Relaxed surfaces of Ag3BiCl7 (Cm)

Miller indices refer to the conventional cell with roughly a = 12.1 Å, b = 8.0 Å, c = 7.4 Å, beta = 118.8°. A slab's termination, or an adsorbate's site, needn't be the most stable one. Unless it was free, the lattice is the bulk crystal's, which may come from another functional.

A (100) slab (9 Ag, 3 Bi and 21 Cl atoms, net moment 2.3 μB), relaxed in r2SCAN+rVV10 with the first 11 atoms held:
33
Lattice="7.2803 0 0 0 7.9512 0 0 0 27.2319" pbc="T T F"
Cl 1.463 0 12.137
Cl 0.425 3.976 12.247
Ag 6.771 1.596 12.991
Cl 4.202 2.226 13.042
Cl 4.202 5.725 13.042
Ag 6.771 6.356 12.991
Ag 2.704 3.976 13.954
Bi 3.158 0 14.353
Cl 5.878 0 14.891
Cl 1.451 2.142 15.095
Cl 1.451 5.81 15.095
Cl 4.619 0 7.495
Cl 5.724 3.976 7.459
Cl 1.474 1.887 7.901
Cl 1.474 6.064 7.901
Ag 7.138 0 8.599
Ag 3.97 2.117 8.603
Ag 3.97 5.834 8.603
Bi 0.317 3.976 9.353
Cl 3.137 3.976 10.093
Cl 6.093 1.785 10.216
Cl 6.093 6.166 10.216
Cl 4.025 3.976 17.024
Cl 3.054 0 17.242
Cl 6.836 1.763 17.832
Cl 6.836 6.189 17.832
Ag 2.161 2.266 18.184
Ag 2.161 5.686 18.184
Ag 5.309 0 18.852
Bi 5.756 3.976 19.021
Cl 1.184 3.976 19.896
Cl 4.229 1.961 20.122
Cl 4.229 5.99 20.122

A (100) slab (18 Ag, 6 Bi and 42 Cl atoms, net moment 5 μB), relaxed in r2SCAN+rVV10 with the first 30 atoms held:
66
Lattice="7.9512 0 0 0 14.5606 0 0 0 29.2905" pbc="T T F"
Cl 0 5.818 12.137
Cl 0 13.098 12.137
Cl 3.976 6.855 12.247
Cl 3.976 14.135 12.247
Ag 1.596 0.509 12.991
Ag 6.356 0.509 12.991
Cl 2.226 3.079 13.042
Cl 5.725 3.079 13.042
Ag 1.596 7.79 12.991
Ag 6.356 7.79 12.991
Cl 2.226 10.359 13.042
Cl 5.725 10.359 13.042
Ag 3.976 4.577 13.954
Ag 3.976 11.857 13.954
Bi 0 4.122 14.353
Bi 0 11.402 14.353
Cl 0 1.402 14.891
Cl 0 8.682 14.891
Cl 2.142 5.829 15.095
Cl 5.81 5.829 15.095
Cl 2.142 13.109 15.095
Cl 5.81 13.109 15.095
Cl 3.976 3.128 17.044
Cl 3.976 10.408 17.044
Cl 0 4.166 17.154
Cl 0 11.446 17.154
Ag 2.38 5.1 17.898
Ag 5.571 5.1 17.898
Ag 2.38 12.38 17.898
Ag 5.571 12.38 17.898
Cl 3.976 1.553 7.477
Cl 3.976 8.731 7.464
Cl 0 9.816 7.566
Cl 1.895 5.572 7.909
Cl 6.056 5.572 7.909
Cl 1.988 12.946 7.859
Cl 5.963 12.946 7.859
Ag 0 7.207 8.615
Ag 2.152 10.455 8.618
Ag 5.799 10.455 8.618
Ag 2.153 3.223 8.776
Ag 5.798 3.223 8.776
Bi 3.976 14.186 9.313
Bi 3.976 6.806 9.408
Ag 0 13.684 9.405
Cl 1.709 1.121 10.098
Cl 6.243 1.121 10.098
Cl 3.976 11.34 10.147
Cl 1.778 8.339 10.209
Cl 6.173 8.339 10.209
Cl 3.976 4.206 10.361
Cl 1.73 0.38 17.872
Cl 6.221 0.38 17.872
Cl 1.638 7.583 18.185
Cl 6.313 7.583 18.185
Ag 0 1.898 18.895
Ag 0 9.192 18.969
Bi 3.976 1.419 19.105
Bi 3.976 8.712 19.539
Cl 3.976 5.821 19.714
Cl 3.976 13.287 19.826
Cl 1.84 10.444 20.021
Cl 6.111 10.444 20.021
Cl 1.939 2.919 20.152
Cl 6.012 2.919 20.152
Cl 3.976 8.391 21.992

A (201) slab (12 Ag, 4 Bi and 28 Cl atoms, net moment 2.3 μB), relaxed in r2SCAN+rVV10 with the first 15 atoms held:
44
Lattice="7.9512 0 0 3.9756 11.1119 0 0 0 28.2384" pbc="T T F"
Ag 3.976 4.708 11.925
Bi 7.951 5.292 12.082
Ag 1.596 1.4 12.48
Ag 6.356 1.4 12.48
Cl 2.142 4.088 13.502
Cl 5.81 4.088 13.502
Cl 6.202 10.229 13.66
Cl 9.7 10.229 13.66
Cl 3.976 7.372 14.057
Cl 7.951 1.438 14.579
Cl 7.951 6.49 14.614
Ag 7.951 9.288 15.14
Bi 3.976 9.872 15.297
Ag 2.38 5.98 15.695
Ag 5.571 5.98 15.695
Cl 2.004 1.149 7.205
Cl 5.947 1.149 7.205
Cl 7.951 9.144 7.965
Cl 3.976 8.299 8.446
Ag 7.951 0.207 8.49
Bi 3.976 0.483 8.81
Ag 6.021 8.199 9.806
Ag 9.881 8.199 9.806
Cl 2.213 5.722 10.412
Cl 5.739 5.722 10.412
Cl 5.695 10.721 10.36
Cl 10.207 10.721 10.36
Cl 7.951 2.865 10.87
Cl 3.976 1.985 11.36
Cl 7.951 8.073 11.457
Cl 6.099 8.727 16.78
Cl 9.804 8.727 16.78
Cl 3.976 0.975 16.925
Cl 1.682 3.724 16.873
Cl 6.269 3.724 16.873
Cl 7.951 0.056 17.829
Cl 3.976 6.036 17.766
Bi 3.976 3.191 18.269
Ag 7.951 2.745 18.486
Ag 6.251 10.634 18.795
Ag 9.651 10.634 18.795
Cl 2.043 2.083 19.909
Cl 5.909 2.083 19.909
Cl 7.951 9.624 20.19

A (40-1) slab (12 Ag, 4 Bi and 28 Cl atoms, net moment 3 μB), relaxed in r2SCAN+rVV10 with the first 18 atoms held:
44
Lattice="7.9512 0 0 -3.9756 12.8451 0 0 0 25.1528" pbc="T T F"
Cl 0 11.916 10.615
Bi 3.976 6.909 10.825
Cl 0 0.071 10.91
Cl 1.834 5.048 10.858
Cl 6.117 5.048 10.858
Ag -2.38 10.768 10.946
Ag 2.38 10.768 10.946
Cl 3.976 9.217 12.361
Cl 2.226 2.257 12.792
Cl 5.725 2.257 12.792
Ag 3.976 0.524 13.063
Cl 3.976 5.799 13.396
Bi 0 0.792 13.606
Cl -1.834 11.776 13.639
Cl 1.834 11.776 13.639
Ag 1.596 4.651 13.727
Ag 6.356 4.651 13.727
Cl 0 6.8 13.691
Cl 1.87 1.803 7.045
Cl 6.081 1.803 7.045
Ag 0 0.158 7.556
Cl 0 4.988 7.717
Cl -2.116 11.354 7.974
Cl 2.116 11.354 7.974
Bi 3.976 0.233 8.192
Cl 3.976 5.931 8.226
Ag 2.178 3.964 8.429
Ag 5.774 3.964 8.429
Cl 3.976 2.42 9.695
Ag 0 6.622 9.942
Cl -1.825 8.389 9.877
Cl 1.825 8.389 9.877
Cl 0 3.093 15.135
Cl -2.284 9.042 15.599
Cl 2.284 9.042 15.599
Ag 3.976 7.149 15.807
Bi 0 7.585 16.204
Cl 3.976 12.463 16.21
Cl 3.976 0.531 16.417
Ag -1.554 11.412 16.365
Ag 1.554 11.412 16.365
Cl 1.952 5.751 16.555
Cl 5.999 5.751 16.555
Cl 0 10.018 17.907
